Relaxed structures from a DFT study of gaseous SeH(vinyl); name: hydrido(vinyl)selenium

They can include metastable forms and fragments. An ion may have rearranged or come apart. Learned potentials proposed many of the starting structures.

The neutral form of SeH(vinyl) (2 C, 4 H and 1 Se atoms, singlet), relaxed in ωB97X-D3(BJ):
7
pbc="F F F"
Se 0.925 -1.495 -0.823
H -0.332 -1.401 -1.567
C -0.533 0.714 0.338
C 0.558 -0.037 0.328
H -0.632 1.525 1.05
H -1.355 0.553 -0.351
H 1.37 0.142 1.025

The cation of SeH(vinyl) (2 C, 4 H and 1 Se atoms, charge +1, doublet), relaxed in ωB97X-D3(BJ):
7
pbc="F F F"
Se 0.739 -1.095 -1.135
H 2.172 -0.764 -1.168
C -1.043 0.259 0.467
C 0.262 0.171 0.09
H -1.808 -0.399 0.064
H -1.353 1.003 1.194
H 1.03 0.825 0.488

The anion of SeH(vinyl) (2 C, 4 H and 1 Se atoms, charge -1, doublet), relaxed in ωB97X-D3(BJ):
7
pbc="F F F"
Se 0.979 -1.993 -1.093
H -0.304 -1.545 -1.638
C -0.543 0.835 0.406
C 0.6 0.164 0.364
H -0.792 1.565 1.187
H -1.315 0.684 -0.351
H 1.374 0.289 1.126
